Relaxed structures from a DFT study of the intrinsic stacking fault on (111) in a random diamond-cubic Si0.833Ge0.167 alloy

They can include metastable forms and reference structures, such as a clean host or a free molecule. Learned potentials proposed many of the starting structures, and made any amorphous part.

The alloy (Ge24Si120), relaxed in r2SCAN:
144
Lattice="11.6217 -6.7098 0 0 13.4196 0 0 -2.2366 19.0185" pbc="T T T"
Si 1.94 1.114 0.349
Si 9.694 -5.605 0.391
Si 3.835 -2.221 0.362
Ge 7.777 -2.215 0.419
Si 5.795 1.092 0.396
Si 9.697 1.135 0.395
Si 0.012 4.483 0.39
Si 3.843 4.483 0.4
Si 7.781 4.492 0.391
Si 11.619 4.469 0.386
Si 1.928 7.833 0.391
Ge 5.811 7.788 0.411
Ge 1.959 1.106 2.745
Si 5.796 1.102 2.749
Si 7.749 4.513 2.748
Si 11.605 4.462 2.748
Si 9.648 -5.61 2.751
Ge 3.88 -2.252 2.761
Si 7.759 -2.234 2.809
Si 9.718 1.112 2.751
Si 0.002 4.513 2.754
Si 3.873 4.487 2.761
Si 1.939 7.828 2.757
Si 5.809 7.82 2.804
Si 1.907 -1.147 3.538
Ge 7.755 2.243 3.51
Si 3.906 2.256 3.546
Si 0.009 8.945 3.55
Si 7.738 -4.477 3.559
Ge 11.586 -4.455 3.551
Si 5.835 -1.111 3.569
Si 9.694 -1.105 3.561
Si 1.939 5.602 3.551
Si 5.809 5.588 3.559
Si 9.684 5.589 3.553
Si 3.871 8.909 3.565
Si 7.745 -4.484 5.915
Si 11.59 -4.479 5.943
Ge 1.902 -1.137 5.925
Si 5.852 -1.147 5.922
Si 9.7 -1.119 5.927
Si 3.905 2.264 5.898
Si 1.936 5.634 5.912
Si 5.803 5.593 5.923
Si 9.672 5.588 5.918
Si -0.001 8.945 5.916
Si 3.878 8.939 5.925
Ge 7.75 2.231 5.951
Si 11.575 -6.698 6.723
Si 5.816 -3.371 6.708
Si 9.667 -3.355 6.688
Ge 3.913 0.013 6.71
Si 7.764 -0.036 6.734
Ge 1.938 3.37 6.707
Si 5.798 3.379 6.734
Si 9.711 3.368 6.723
Si -0.001 6.724 6.708
Si 3.877 6.716 6.715
Si 7.74 6.704 6.681
Si 1.937 10.021 6.719
Si 5.8 -3.354 9.075
Ge 9.651 -3.358 9.082
Si 0 0.022 9.075
Si 3.886 0 9.1
Si 7.741 -0.003 9.095
Si 5.805 3.347 9.092
Si 9.665 3.337 9.078
Si 1.983 3.355 9.102
Si 3.87 6.709 9.082
Ge 7.739 6.695 9.081
Si 0.008 6.758 9.066
Si 1.961 10.044 9.072
Si 3.871 -2.238 9.84
Si 1.948 1.117 9.834
Si 9.699 -5.609 9.899
Si 7.703 -2.221 9.896
Si 5.81 1.12 9.887
Si 9.681 1.114 9.874
Si 7.741 4.432 9.886
Ge 0.029 4.506 9.878
Si 3.898 4.484 9.884
Si 1.945 7.831 9.883
Si 5.782 7.843 9.885
Ge 0.004 11.175 9.882
Ge 1.934 1.089 12.24
Si 9.68 -5.627 12.268
Ge 3.869 -2.249 12.258
Si 7.718 -2.217 12.269
Si 11.617 -2.186 12.279
Si 5.818 1.134 12.27
Si 9.682 1.121 12.259
Si 11.61 4.446 12.296
Si 3.917 4.505 12.257
Si 7.752 4.459 12.266
Si 1.933 7.823 12.268
Si 5.813 7.827 12.266
Si 11.602 -6.747 13.05
Ge 1.948 3.395 13.049
Si 7.741 6.692 13.047
Si 5.828 -3.373 13.066
Ge 9.683 -3.354 13.067
Si 3.904 0.008 13.077
Si 7.748 0.014 13.057
Si 11.614 0.023 13.074
Si 9.674 3.343 13.069
Si 5.819 3.364 13.068
Si 3.875 6.723 13.064
Si 1.911 10.041 13.083
Si 5.789 -3.369 15.435
Si 7.749 0.039 15.434
Si 3.863 6.709 15.447
Si 7.719 6.691 15.427
Si 9.698 -3.33 15.476
Ge 0.031 -0.033 15.455
Si 3.893 -0.007 15.453
Si 11.613 0.016 15.457
Si 9.68 3.347 15.451
Ge 1.947 3.364 15.496
Si 5.813 3.361 15.451
Si 1.934 10.045 15.462
Si 3.869 -2.246 16.229
Si 5.814 1.129 16.221
Si 7.75 4.468 16.235
Si 5.798 7.822 16.198
Ge 9.661 -5.587 16.268
Ge 7.731 -2.216 16.256
Si 11.605 -2.205 16.268
Si 1.977 1.1 16.272
Si 9.679 1.125 16.251
Si 11.619 4.422 16.261
Si 3.907 4.495 16.265
Si 1.933 7.818 16.25
Si 3.869 -2.238 18.59
Si 11.615 -2.228 18.623
Si 1.936 1.113 18.626
Ge 5.812 1.125 18.623
Si 9.693 1.122 18.618
Si 3.843 4.46 18.619
Si 7.78 4.463 18.594
Si 1.922 7.823 18.613
Ge 5.788 7.839 18.588
Si 0.003 11.169 18.62
Si 9.716 -5.608 18.657
Si 7.755 -2.196 18.651

The alloy (Ge24Si120), relaxed in r2SCAN:
144
Lattice="11.6217 -6.7098 0 0 13.4196 0 1.937 1.1183 19.0185" pbc="T T T"
Si 1.94 1.114 0.349
Ge 7.777 -2.217 0.42
Si 11.634 -2.228 0.393
Si 5.795 1.092 0.399
Si 9.697 1.132 0.396
Si 3.843 4.481 0.405
Si 7.78 4.489 0.39
Si 11.619 4.467 0.382
Si 1.928 7.833 0.391
Ge 5.808 7.788 0.409
Si 9.693 7.813 0.386
Si 3.833 11.197 0.362
Ge 1.959 1.106 2.743
Si 7.749 4.511 2.748
Si 11.605 4.46 2.745
Si 9.647 7.809 2.746
Si 7.758 -2.234 2.809
Si 11.624 -2.197 2.756
Si 5.796 1.103 2.751
Si 9.718 1.11 2.752
Si 3.873 4.486 2.765
Si 1.939 7.828 2.759
Si 5.807 7.819 2.803
Ge 3.878 11.167 2.761
Ge 11.585 -4.455 3.547
Ge 7.756 2.243 3.513
Si 3.906 2.256 3.548
Si 9.685 5.59 3.549
Si 1.906 12.274 3.535
Si 5.834 -1.11 3.569
Si 9.694 -1.105 3.562
Si 11.631 2.236 3.553
Si 1.939 5.604 3.555
Si 5.81 5.59 3.56
Si 3.872 8.91 3.568
Si 7.738 8.943 3.555
Si 11.589 -4.479 5.938
Si 5.851 -1.143 5.921
Si 9.7 -1.118 5.927
Si 11.621 2.234 5.921
Si 3.906 2.265 5.899
Si 1.937 5.635 5.917
Si 5.805 5.594 5.924
Si 9.675 5.59 5.914
Si 3.879 8.94 5.928
Si 7.746 8.937 5.912
Ge 1.901 12.287 5.921
Ge 7.753 2.232 5.954
Si 9.668 -3.355 6.684
Ge 3.91 0.014 6.713
Si 7.763 -0.037 6.735
Si 11.619 0.011 6.716
Ge 1.935 3.367 6.702
Si 5.799 3.379 6.734
Si 9.711 3.371 6.725
Si 3.879 6.715 6.72
Si 7.744 6.705 6.678
Si 11.575 6.724 6.723
Si 1.937 10.026 6.715
Si 5.817 10.051 6.705
Ge 9.653 -3.361 9.077
Si 3.883 -0.001 9.104
Si 7.74 -0.007 9.096
Si 11.625 0.043 9.077
Si 1.979 3.347 9.095
Si 5.805 3.344 9.091
Si 9.664 3.342 9.081
Si 3.872 6.707 9.087
Ge 7.745 6.696 9.076
Si 11.622 6.735 9.076
Si 1.961 10.052 9.067
Si 5.805 10.068 9.071
Si 1.945 1.115 9.846
Si 3.875 11.181 9.841
Si 7.709 -2.226 9.899
Ge 11.652 -2.215 9.889
Si 5.809 1.117 9.887
Si 9.674 1.118 9.873
Si 7.736 4.437 9.887
Si 3.892 4.473 9.878
Ge 11.625 4.472 9.885
Si 1.943 7.839 9.867
Si 5.791 7.846 9.875
Si 9.701 7.812 9.904
Si 3.882 4.451 12.249
Si 5.847 7.843 12.249
Si 1.928 7.859 12.24
Si 11.622 -2.255 12.296
Si 7.753 -2.236 12.275
Ge 1.932 1.108 12.259
Si 5.817 1.123 12.269
Si 9.651 1.137 12.255
Si 7.739 4.473 12.267
Si 11.607 4.469 12.3
Si 9.684 7.817 12.278
Ge 3.879 11.175 12.26
Si 1.947 3.371 13.045
Ge 3.881 6.719 13.033
Si 9.685 -3.367 13.058
Si 3.901 0.011 13.082
Si 7.742 0.002 13.053
Ge 11.611 0.012 13.072
Si 5.812 3.352 13.065
Si 9.668 3.36 13.061
Si 7.75 6.707 13.057
Si 11.597 6.692 13.087
Si 5.841 10.048 13.075
Si 1.911 10.06 13.081
Si 9.657 -3.372 15.435
Si 7.724 -0.01 15.428
Si 5.825 3.346 15.448
Si 9.681 3.392 15.437
Si 7.748 6.714 15.443
Si 3.879 -0.015 15.459
Si 11.635 0.032 15.479
Ge 1.974 3.329 15.451
Ge 3.88 6.717 15.487
Si 11.618 6.704 15.461
Si 1.928 10.073 15.46
Si 5.805 10.058 15.451
Si 7.735 -2.239 16.197
Si 5.809 1.111 16.234
Si 7.746 4.483 16.218
Si 9.684 7.822 16.236
Si 3.872 11.173 16.241
Ge 11.602 -2.228 16.267
Si 1.939 1.072 16.255
Ge 9.665 1.139 16.259
Si 3.915 4.458 16.276
Si 11.615 4.478 16.251
Si 5.842 7.845 16.263
Si 1.922 7.857 16.274
Ge 7.724 -2.223 18.588
Si 1.942 1.106 18.616
Si 5.807 1.117 18.594
Si 3.874 4.469 18.63
Ge 7.746 4.479 18.621
Si 11.629 4.475 18.617
Si 1.932 7.834 18.627
Si 5.778 7.812 18.618
Si 9.714 7.816 18.594
Si 3.859 11.178 18.607
Si 11.654 -2.252 18.656
Si 9.691 1.158 18.653

The alloy (Ge24Si120), relaxed in r2SCAN:
144
Lattice="11.6217 -6.7098 0 0 13.4196 0 -1.937 1.1183 19.0182" pbc="T T T"
Si 1.94 1.113 0.347
Ge 7.778 -2.217 0.419
Si 5.797 1.091 0.397
Si 9.699 1.134 0.397
Si 0.013 4.483 0.394
Si 3.843 4.48 0.402
Si 7.783 4.489 0.393
Si 1.928 7.832 0.392
Ge 5.811 7.787 0.406
Si 9.695 7.814 0.39
Si -0.002 11.178 0.385
Si 3.835 11.197 0.361
Ge 1.96 1.105 2.742
Si 5.797 1.101 2.75
Si 7.751 4.511 2.749
Si 9.648 7.81 2.749
Si -0.017 11.171 2.748
Si 7.759 -2.234 2.809
Si 9.718 1.112 2.754
Si 0.002 4.513 2.757
Si 3.873 4.485 2.762
Si 1.939 7.827 2.759
Si 5.809 7.819 2.801
Ge 3.879 11.167 2.76
Ge 7.754 2.243 3.515
Ge -0.036 2.255 3.549
Si 3.906 2.255 3.545
Si 1.906 12.274 3.536
Si 5.833 -1.111 3.571
Si 9.693 -1.104 3.563
Si 1.938 5.603 3.553
Si 5.809 5.589 3.556
Si 9.684 5.591 3.551
Si 0.009 8.946 3.553
Si 3.871 8.909 3.566
Si 7.736 8.943 3.556
Si 5.848 -1.145 5.924
Si 9.699 -1.117 5.929
Si -0.032 2.231 5.939
Si 3.906 2.264 5.897
Si 1.936 5.635 5.913
Si 5.804 5.594 5.92
Si 9.673 5.593 5.916
Si -0.002 8.944 5.92
Si 3.877 8.939 5.927
Si 7.744 8.937 5.912
Ge 1.9 12.286 5.922
Ge 7.748 2.233 5.958
Si 9.667 -3.356 6.681
Ge 3.908 0.014 6.715
Si 7.761 -0.038 6.738
Ge 1.939 3.368 6.701
Si 5.795 3.382 6.737
Si 9.711 3.373 6.72
Si 0 6.721 6.715
Si 3.878 6.714 6.714
Si 7.74 6.706 6.679
Si 1.936 10.025 6.718
Si 5.815 10.048 6.707
Si -0.046 13.433 6.724
Ge 9.653 -3.364 9.073
Si 0.001 0.024 9.077
Si 3.88 0.003 9.107
Si 7.739 -0.006 9.099
Si 9.666 3.344 9.074
Si 1.983 3.35 9.094
Si 5.8 3.351 9.097
Si 3.873 6.705 9.08
Ge 7.74 6.695 9.078
Si 0.011 6.753 9.076
Si 1.962 10.05 9.07
Si 5.802 10.063 9.074
Si 3.876 -2.237 9.841
Si 7.708 -2.23 9.893
Si 1.942 1.122 9.851
Si 5.807 1.122 9.884
Si 9.679 1.121 9.86
Si 7.739 4.435 9.885
Ge 0.033 4.492 9.878
Si 3.887 4.482 9.895
Si 1.953 7.836 9.872
Si 5.784 7.84 9.885
Si 9.7 7.807 9.9
Ge 0.004 11.18 9.887
Si 9.682 1.154 12.234
Si 1.967 7.841 12.249
Si 7.752 -2.27 12.265
Ge 1.922 1.123 12.266
Si 5.793 1.148 12.263
Si 0.002 4.451 12.281
Si 3.871 4.493 12.276
Si 7.745 4.471 12.264
Si 5.815 7.817 12.265
Si 9.681 7.805 12.272
Si -0.011 11.176 12.304
Ge 3.88 11.177 12.258
Si 9.694 -3.379 13.03
Ge 0.001 6.718 13.038
Si 3.892 0.019 13.067
Ge 7.749 0.002 13.065
Si 1.94 3.385 13.08
Si 5.806 3.375 13.059
Si 9.672 3.359 13.071
Si 3.88 6.723 13.067
Si 7.744 6.7 13.057
Si 5.837 10.033 13.068
Si 1.914 10.05 13.076
Si -0.027 13.4 13.09
Ge 9.717 -3.387 15.443
Si 3.854 -0.008 15.435
Si 5.81 3.395 15.436
Si 7.745 6.702 15.442
Si 5.787 10.044 15.44
Si 7.764 0.026 15.474
Si 1.954 3.352 15.457
Si 9.673 3.363 15.455
Ge 0.006 6.72 15.49
Si 3.876 6.718 15.451
Si 1.925 10.059 15.453
Si -0.004 13.402 15.466
Si 1.933 1.111 16.23
Si 3.877 4.486 16.221
Si 7.742 4.48 16.247
Si 5.815 7.82 16.236
Si -0.007 11.171 16.248
Si 3.862 11.179 16.193
Ge 7.729 -2.23 16.268
Ge 5.797 1.14 16.257
Si 9.668 1.147 16.272
Si 0.037 4.457 16.272
Si 1.967 7.847 16.267
Si 9.681 7.779 16.258
Ge 3.851 -2.224 18.584
Si 1.933 1.117 18.591
Si 9.679 1.125 18.626
Si -0.003 4.469 18.627
Ge 3.876 4.48 18.623
Si 7.757 4.477 18.615
Si 1.904 7.812 18.62
Si 5.845 7.815 18.595
Si 9.687 7.815 18.618
Si -0.017 11.177 18.611
Si 7.782 -2.252 18.657
Si 5.82 1.159 18.652

The alloy (Ge24Si120), relaxed in r2SCAN:
144
Lattice="11.6217 -6.7098 0 0 13.4196 0 1.937 1.1183 19.0186" pbc="T T T"
Ge 7.776 -2.216 0.428
Si 11.637 -2.224 0.398
Si 1.944 1.119 0.358
Si 5.799 1.09 0.402
Si 9.702 1.134 0.4
Si 3.842 4.48 0.409
Si 7.779 4.486 0.399
Si 11.621 4.473 0.385
Si 1.929 7.835 0.397
Ge 5.799 7.78 0.411
Si 9.693 7.813 0.391
Si 3.834 11.199 0.372
Si 11.605 4.463 2.749
Si 7.758 -2.234 2.816
Si 11.625 -2.195 2.76
Ge 1.96 1.109 2.751
Si 5.799 1.101 2.755
Si 9.721 1.11 2.755
Si 3.873 4.486 2.768
Si 7.748 4.508 2.756
Si 1.939 7.828 2.764
Si 5.802 7.816 2.805
Si 9.646 7.808 2.751
Ge 3.878 11.168 2.77
Ge 7.757 2.24 3.52
Si 1.904 12.276 3.542
Ge 11.584 -4.455 3.553
Si 5.834 -1.111 3.577
Si 9.694 -1.105 3.566
Si 11.631 2.237 3.555
Si 3.908 2.255 3.552
Si 1.939 5.604 3.56
Si 5.808 5.587 3.565
Si 9.683 5.589 3.556
Si 3.869 8.909 3.573
Si 7.733 8.94 3.556
Si 11.588 -4.478 5.944
Si 5.851 -1.145 5.93
Si 9.7 -1.118 5.932
Si 11.62 2.235 5.923
Si 3.907 2.264 5.903
Si 1.936 5.634 5.921
Si 5.803 5.592 5.928
Si 9.672 5.591 5.922
Si 3.876 8.938 5.933
Si 7.742 8.934 5.913
Ge 1.9 12.288 5.928
Ge 7.753 2.23 5.96
Si 9.664 -3.356 6.686
Ge 3.912 0.014 6.718
Si 7.766 -0.038 6.745
Si 11.621 0.013 6.719
Ge 1.939 3.368 6.708
Si 5.801 3.379 6.739
Si 9.713 3.372 6.728
Si 3.877 6.713 6.724
Si 7.739 6.705 6.685
Si 11.575 6.726 6.73
Si 1.936 10.027 6.719
Si 5.815 10.047 6.71
Ge 9.648 -3.361 9.08
Si 3.886 0.002 9.109
Si 7.744 -0.006 9.107
Si 11.63 0.045 9.081
Si 1.984 3.349 9.102
Si 5.81 3.345 9.096
Si 9.669 3.344 9.084
Si 3.87 6.704 9.092
Ge 7.737 6.696 9.085
Si 11.622 6.738 9.084
Si 1.96 10.053 9.07
Si 5.799 10.063 9.076
Si 1.949 1.118 9.848
Si 3.872 11.183 9.842
Si 7.701 -2.229 9.896
Ge 11.65 -2.217 9.876
Si 5.812 1.117 9.888
Si 9.682 1.121 9.876
Si 7.742 4.437 9.887
Si 3.899 4.472 9.885
Ge 11.628 4.475 9.886
Si 1.947 7.841 9.873
Si 5.781 7.841 9.887
Si 9.694 7.812 9.9
Ge 1.941 1.118 12.244
Si 9.69 1.156 12.24
Si 3.919 4.459 12.24
Si 7.754 4.473 12.249
Si 5.802 7.817 12.249
Si 1.936 7.859 12.232
Ge 3.868 11.176 12.243
Si 7.71 -2.256 12.25
Si 11.615 -2.257 12.259
Si 5.828 1.123 12.251
Si 11.616 4.479 12.285
Si 9.668 7.82 12.253
Si 11.591 -4.475 13.02
Si 5.819 -1.102 13.049
Ge 9.67 -1.11 13.038
Si 7.753 2.247 13.038
Si 11.627 2.247 13.046
Ge 1.953 5.591 13.011
Si 5.825 5.59 13.039
Si 9.679 5.591 13.048
Si 7.73 8.933 13.041
Si 3.908 2.245 13.056
Si 3.875 8.918 13.057
Si 1.915 12.289 13.076
Ge 11.615 -4.521 15.424
Si 5.803 -1.113 15.424
Si 9.647 -1.121 15.447
Si 3.885 2.234 15.438
Si 7.721 2.255 15.414
Si 11.648 2.26 15.426
Si 5.819 5.596 15.423
Si 9.677 5.577 15.429
Si 7.732 8.932 15.426
Si 3.884 8.955 15.435
Si 1.944 12.291 15.449
Ge 1.975 5.62 15.458
Si 7.726 -2.248 16.188
Si 1.97 1.096 16.238
Si 5.816 1.116 16.218
Ge 9.681 1.14 16.242
Si 3.917 4.46 16.248
Si 7.742 4.475 16.201
Si 11.621 4.483 16.235
Si 5.8 7.822 16.227
Si 9.646 7.796 16.231
Si 1.953 7.88 16.248
Si 3.881 11.182 16.226
Ge 11.599 -2.231 16.269
Ge 7.721 -2.228 18.594
Si 1.947 1.113 18.618
Si 5.808 1.118 18.596
Si 3.875 4.471 18.625
Ge 7.745 4.477 18.622
Si 11.631 4.477 18.619
Si 1.936 7.839 18.622
Si 5.767 7.806 18.607
Si 9.71 7.811 18.602
Si 3.861 11.18 18.61
Si 11.655 -2.251 18.67
Si 9.698 1.158 18.653

The alloy (Ge24Si120), relaxed in r2SCAN:
144
Lattice="11.6217 -6.7098 0 0 13.4196 0 -1.937 1.1183 19.0178" pbc="T T T"
Si 1.937 1.117 0.349
Ge 7.78 -2.22 0.423
Si 5.803 1.085 0.405
Si 9.704 1.131 0.395
Si 0.006 4.486 0.406
Si 3.84 4.482 0.402
Si 7.785 4.487 0.401
Si 1.923 7.837 0.401
Ge 5.806 7.785 0.412
Si 9.689 7.816 0.398
Si -0.004 11.182 0.39
Si 3.834 11.199 0.369
Ge 1.959 1.107 2.745
Si 7.76 -2.236 2.813
Si 5.801 1.098 2.757
Si 9.722 1.11 2.753
Si -0.002 4.515 2.766
Si 3.873 4.485 2.763
Si 7.752 4.51 2.757
Si 1.937 7.828 2.766
Si 5.806 7.818 2.806
Si 9.646 7.811 2.756
Si -0.016 11.173 2.753
Ge 3.879 11.167 2.768
Ge 7.76 2.241 3.517
Si 3.909 2.254 3.547
Si 1.907 12.276 3.541
Si 5.837 -1.113 3.577
Si 9.692 -1.104 3.57
Ge -0.036 2.255 3.554
Si 1.939 5.603 3.557
Si 5.809 5.587 3.562
Si 9.686 5.591 3.559
Si 0.009 8.947 3.558
Si 3.871 8.908 3.572
Si 7.735 8.941 3.561
Si 5.852 -1.147 5.931
Si 9.699 -1.118 5.934
Si -0.032 2.232 5.945
Si 3.908 2.263 5.899
Si 1.936 5.634 5.918
Si 5.804 5.593 5.927
Si 9.673 5.592 5.923
Si -0.001 8.945 5.924
Si 3.877 8.938 5.932
Si 7.742 8.935 5.917
Ge 1.902 12.288 5.928
Ge 7.754 2.23 5.959
Si 9.663 -3.356 6.687
Ge 3.912 0.015 6.721
Si 7.764 -0.038 6.746
Ge 1.94 3.368 6.706
Si 5.8 3.378 6.737
Si 9.712 3.373 6.728
Si -0.001 6.722 6.717
Si 3.876 6.714 6.723
Si 7.739 6.705 6.687
Si 1.936 10.027 6.72
Si 5.814 10.047 6.714
Si -0.047 13.436 6.73
Ge 9.647 -3.362 9.079
Si -0.001 0.027 9.083
Si 3.885 0.002 9.114
Si 7.742 -0.007 9.108
Si 5.808 3.345 9.096
Si 9.667 3.343 9.082
Si 1.983 3.35 9.099
Si 3.868 6.706 9.091
Ge 7.737 6.696 9.087
Si 0.007 6.754 9.078
Si 1.958 10.052 9.071
Si 5.798 10.063 9.081
Si 1.946 1.119 9.847
Si 3.871 11.182 9.844
Si 7.703 -2.229 9.9
Si 5.814 1.119 9.893
Si 9.682 1.12 9.872
Si 7.741 4.436 9.887
Ge 0.027 4.492 9.871
Si 3.898 4.475 9.884
Si 1.945 7.84 9.873
Si 5.78 7.84 9.888
Si 9.695 7.812 9.901
Ge 0.003 11.183 9.886
Ge 1.934 1.123 12.242
Si 9.692 1.155 12.234
Si 3.918 4.461 12.239
Si 7.757 4.471 12.249
Si 5.803 7.814 12.249
Si 1.932 7.856 12.232
Ge 3.869 11.174 12.246
Si 7.717 -2.255 12.255
Si 5.835 1.125 12.258
Si -0.008 4.454 12.252
Si 9.669 7.821 12.255
Si -0.01 11.187 12.285
Si 5.824 -1.103 13.048
Ge 9.676 -1.106 13.044
Si -0.035 2.243 13.029
Si 3.906 2.245 13.044
Si 7.763 2.249 13.044
Ge 1.947 5.589 13.014
Si 5.83 5.586 13.039
Si 7.732 8.933 13.038
Si 0.002 8.955 13.049
Si 9.678 5.593 13.053
Si 3.873 8.911 13.055
Si 1.91 12.291 13.065
Si 5.794 -1.128 15.417
Ge -0.02 2.236 15.44
Si 3.862 2.251 15.418
Si 7.782 2.253 15.423
Si 5.822 5.582 15.423
Si 9.68 5.582 15.436
Si 3.873 8.937 15.433
Si 7.738 8.905 15.418
Si 0.005 8.958 15.432
Si 1.93 12.298 15.434
Si 9.697 -1.091 15.456
Ge 1.942 5.607 15.465
Ge 7.749 -2.253 16.241
Si 1.958 1.108 16.223
Ge 5.82 1.127 16.235
Si 9.7 1.136 16.235
Si 3.903 4.463 16.22
Si 7.753 4.472 16.232
Si 5.804 7.812 16.219
Si 9.649 7.797 16.241
Si 1.933 7.87 16.249
Si -0.006 11.187 16.23
Si 3.869 11.176 16.178
Si -0.023 4.495 16.262
Si 1.935 1.119 18.597
Si 9.685 1.123 18.615
Si 5.827 1.154 18.648
Si -0.013 4.477 18.633
Ge 3.88 4.474 18.633
Si 7.759 4.475 18.617
Si 1.894 7.818 18.62
Si 5.841 7.812 18.596
Si 9.681 7.819 18.619
Si -0.018 11.182 18.613
Ge 3.851 11.194 18.586
Si 7.783 -2.255 18.653

The alloy (Ge24Si120), relaxed in r2SCAN:
144
Lattice="11.6217 -6.7098 0 0 13.4196 0 0 -2.2366 19.0177" pbc="T T T"
Si 1.939 1.121 0.349
Si 9.692 -5.604 0.396
Si 3.836 -2.218 0.376
Ge 7.777 -2.221 0.427
Si 5.798 1.088 0.401
Si 9.698 1.132 0.399
Si 0.011 4.479 0.397
Si 3.842 4.477 0.409
Si 7.782 4.489 0.4
Si 11.617 4.479 0.395
Si 1.929 7.834 0.392
Ge 5.808 7.783 0.412
Ge 1.959 1.109 2.745
Si 9.646 -5.609 2.755
Ge 3.881 -2.25 2.773
Si 7.759 -2.235 2.816
Si 5.799 1.101 2.754
Si 9.718 1.111 2.755
Si 0.001 4.511 2.76
Si 3.873 4.484 2.768
Si 7.749 4.511 2.757
Si 11.604 4.467 2.757
Si 1.939 7.828 2.76
Si 5.807 7.818 2.806
Si 1.906 -1.141 3.542
Ge 7.756 2.243 3.519
Si 7.735 -4.477 3.562
Ge 11.585 -4.455 3.555
Si 5.837 -1.109 3.579
Si 9.694 -1.105 3.566
Si 3.907 2.255 3.55
Si 1.938 5.604 3.555
Si 5.808 5.589 3.565
Si 9.683 5.593 3.56
Si 0.009 8.948 3.553
Si 3.871 8.91 3.571
Si 7.742 -4.485 5.918
Si 11.589 -4.478 5.946
Ge 1.902 -1.13 5.929
Si 5.852 -1.145 5.932
Si 9.7 -1.118 5.932
Si 11.62 2.236 5.92
Si 3.907 2.264 5.901
Si 1.935 5.635 5.917
Si 5.803 5.594 5.929
Si 9.672 5.593 5.925
Si 3.878 8.938 5.932
Ge 7.753 2.232 5.96
Si 11.575 -6.695 6.732
Si 5.815 -3.373 6.714
Si 9.664 -3.357 6.688
Ge 3.912 0.014 6.719
Si 7.766 -0.038 6.744
Ge 1.939 3.367 6.706
Si 5.8 3.378 6.738
Si 9.713 3.372 6.727
Si -0.001 6.722 6.715
Si 3.876 6.713 6.723
Si 7.739 6.705 6.69
Si 1.936 10.025 6.717
Si 5.799 -3.357 9.082
Ge 9.648 -3.363 9.081
Si 0 0.026 9.085
Si 3.887 0.001 9.11
Si 7.744 -0.007 9.106
Si 1.983 3.348 9.1
Si 5.808 3.343 9.096
Si 9.669 3.342 9.083
Si 3.868 6.703 9.091
Ge 7.737 6.695 9.091
Si 0.007 6.753 9.076
Si 1.959 10.05 9.069
Si 3.87 -2.237 9.841
Si 1.949 1.117 9.847
Si 9.696 -5.608 9.905
Si 7.703 -2.228 9.899
Si 5.814 1.118 9.889
Si 9.682 1.12 9.873
Si 7.741 4.434 9.887
Ge 0.028 4.494 9.871
Si 3.897 4.473 9.884
Si 1.944 7.838 9.873
Si 5.779 7.839 9.89
Ge 0.007 11.182 9.886
Ge 3.866 -2.242 12.241
Ge 1.94 1.12 12.243
Si 9.691 1.154 12.235
Si 3.917 4.459 12.24
Si 7.755 4.467 12.249
Si 1.93 7.856 12.232
Si 9.671 -5.597 12.26
Si 7.714 -2.251 12.254
Si 11.616 -2.253 12.251
Si 5.833 1.123 12.253
Si 11.616 4.476 12.285
Si 5.8 7.815 12.252
Si 7.73 -4.481 13.035
Si 11.595 -4.465 13.021
Si 5.819 -1.102 13.049
Ge 9.676 -1.107 13.045
Si 7.76 2.244 13.046
Ge 1.951 5.589 13.017
Si 5.827 5.583 13.04
Si 9.679 5.587 13.045
Si 3.868 8.918 13.05
Si 1.912 -1.129 13.076
Si 3.909 2.244 13.051
Si 0 8.954 13.052
Si 7.714 -4.487 15.411
Si 1.933 -1.122 15.449
Si 5.783 -1.096 15.42
Si 3.89 2.237 15.429
Si 7.754 2.228 15.427
Ge 0.019 2.252 15.426
Si 9.68 5.544 15.421
Si 5.818 5.578 15.424
Si 0 8.948 15.437
Si 3.865 8.951 15.424
Si 9.699 -1.092 15.459
Ge 1.952 5.608 15.469
Ge 9.655 -5.626 16.245
Si 3.874 -2.237 16.212
Ge 7.735 -2.229 16.239
Si 1.973 1.11 16.235
Si 5.816 1.124 16.204
Si 9.689 1.132 16.242
Si 3.905 4.454 16.244
Si 7.748 4.456 16.217
Si 11.619 4.466 16.231
Si 5.793 7.818 16.181
Si 11.606 -2.211 16.26
Si 1.937 7.87 16.25
Si 3.869 -2.237 18.591
Si 11.617 -2.234 18.629
Si 1.935 1.121 18.615
Ge 5.813 1.122 18.624
Si 9.696 1.124 18.625
Si 3.841 4.45 18.617
Si 7.78 4.458 18.594
Si 1.92 7.835 18.625
Ge 5.784 7.838 18.588
Si 0.002 11.179 18.614
Si 9.715 -5.61 18.653
Si 7.756 -2.204 18.651
